Relaxed structures from a DFT study of an interstitial O2 molecule in amorphous In-Zn oxide (In:Zn = 2:1)

They can include metastable forms and reference structures, such as a clean host or a free molecule. Learned potentials proposed many of the starting structures, and made any amorphous part.

A periodic cell (In48O98Zn24, charge -2), relaxed in HSE06:
170
Lattice="13.0111 0 0 0 13.0111 0 0 0 13.0111" pbc="T T T"
O 4.977 6.3 0.086
O 8.188 6.506 0.218
In 12.099 7.985 0.211
In 1.702 9.603 0.187
Zn 1.657 6.319 0.334
O 7.983 2.81 0.369
O 5.59 9.106 0.383
O 4.144 3.663 0.453
O 4.356 12.409 0.506
In 11.935 4.033 0.611
O 11.062 1.987 0.747
In 2.095 3.05 0.837
O 6.85 11.591 0.811
In 2.289 12.79 0.935
Zn 6.046 3.06 1.018
O 12.738 6.004 0.966
O 2.647 7.924 1.079
Zn 5.984 0.287 1.263
In 6.448 7.209 1.347
Zn 4.731 10.621 1.301
O 10.74 11.149 1.299
O 0.19 12.619 1.327
O 9.975 4.536 1.396
O 0.206 9.311 1.599
In 9.32 9.55 1.579
O 2.678 10.826 1.585
O 10.701 8.012 1.693
O 2.231 5.038 1.836
O 7.723 11.075 1.807
O 6.364 4.883 1.854
In 9.309 2.464 1.952
In 9.471 6.42 2
O 2.471 1.476 2.144
O 0.236 3.233 2.123
In 4.256 5.322 2.059
In 12.398 1.323 2.445
O 8.431 0.69 2.634
O 8.028 7.866 2.613
Zn 9.574 12.201 2.566
O 5.869 1.645 2.658
Zn 1.604 8.324 2.72
In 12.448 10.977 2.687
Zn 0.462 5.255 2.77
O 4.971 7.147 2.854
O 5.097 10.402 3.248
In 3.98 1.914 3.445
O 11.306 12.628 3.445
Zn 2.991 11.155 3.471
O 10.735 2.303 3.598
O 9.208 10.386 3.617
O 8.256 3.451 3.726
Zn 6.591 4.567 3.718
O 0.792 6.953 3.845
In 7.121 10.508 3.819
O 4.583 3.984 3.901
O 9.995 6.17 4.029
O 1.019 11.691 3.998
O 2.56 9.307 4.083
O 3.712 12.914 4.25
In 7.42 1.491 4.297
In 4.616 8.597 4.316
O 12.104 9.354 4.309
O 12.302 4.794 4.405
In 10.249 4.106 4.52
O 13.002 1.422 4.623
In 11.758 7.227 4.626
Zn 8.21 7.411 4.642
O 2.555 2.374 4.934
O 6.801 12.223 5.029
In 10.916 0.727 5.113
O 6.824 8.805 5.069
In 0.658 3.373 5.155
O 7.02 5.84 5.161
Zn 10.387 9.902 5.171
In 1.732 0.397 5.259
In 1.012 10.174 5.416
In 1.906 6.79 5.645
O 8.929 1.068 5.767
O 3.963 7.231 5.764
In 4.722 11.987 5.816
O 6.383 2.54 5.855
In 3.896 3.773 5.947
O 9.79 8.061 5.894
O 2.013 4.803 6.052
O 4.652 9.975 6.187
O 10.052 11.46 6.223
O 2.507 11.683 6.297
O 9.564 3.766 6.461
In 7.527 4.278 6.488
O 12.692 6.925 6.535
Zn 5.693 6.597 6.589
O 1.677 8.614 6.62
In 8.2 12.263 6.647
Zn 6.401 9.388 6.899
O 12.554 10.263 6.896
O 12.672 3.42 6.995
O 11.277 0.696 7.175
O 5.139 4.857 7.249
O 1.39 0.949 7.298
O 3.989 2.354 7.485
O 5.566 12.83 7.503
In 3.494 8.749 7.587
In 12.596 5.265 7.728
In 9.441 7.166 7.719
Zn 13.008 8.553 7.659
In 9.498 2.084 7.827
O 7.7 6.064 7.793
In 11.445 11.681 7.823
In 5.917 1.875 7.899
O 7.406 10.676 7.876
O 5.452 8.078 8.007
In 12.725 1.762 8.251
In 2.144 12.226 8.262
O 8.397 0.343 8.444
O 7.553 3.188 8.402
O 10.753 5.791 8.451
O 2.698 6.868 8.557
Zn 3.932 5.341 8.732
O 2.674 10.266 8.908
Zn 2.872 2.095 8.97
O 0.186 12.132 9.071
O 10.97 2.327 9.346
Zn 8.548 10.009 9.324
In 6.371 12.116 9.286
O 9.557 8.382 9.41
In 7.182 4.993 9.527
O 10.388 11.042 9.47
O 0.018 8.684 9.553
O 1.018 2.344 9.754
O 0.133 5.521 9.776
O 2.946 0.305 9.879
O 5.915 1.089 9.966
O 3.428 3.829 10.004
O 5.362 5.885 10.045
Zn 5.393 7.83 9.966
Zn 9.349 12.566 10.111
In 1.74 7.348 10.32
Zn 11.14 9.118 10.408
In 0.476 10.59 10.37
In 11.028 5.621 10.467
O 6.98 8.637 10.64
Zn 3.582 10.361 10.619
O 7.834 11.394 10.579
In 1.443 4.153 10.705
O 8.818 5.692 10.671
O 3.672 8.419 10.909
O 5.159 11.399 10.896
Zn 1.09 0.844 11.072
O 9.13 1.045 11.27
O 6.759 3.928 11.311
In 7.281 1.882 11.404
In 10.989 1.914 11.483
In 8.675 7.683 11.453
O 12.292 0.314 11.562
In 4.316 0.369 11.556
O 2.478 5.752 11.643
O 10.877 7.391 11.591
In 4.559 4.779 11.686
O 2.009 10.995 11.717
O 10.722 4.043 11.794
O 12.08 10.162 11.864
In 6.829 10.249 12.044
O 0.865 7.968 12.103
O 2.45 1.195 12.399
O 0.605 3.466 12.432
In 8.587 4.58 12.529
O 5.774 1.43 12.694
Zn 4.106 7.952 12.742
O 8.673 9.376 12.651
Zn 11.849 11.914 12.845
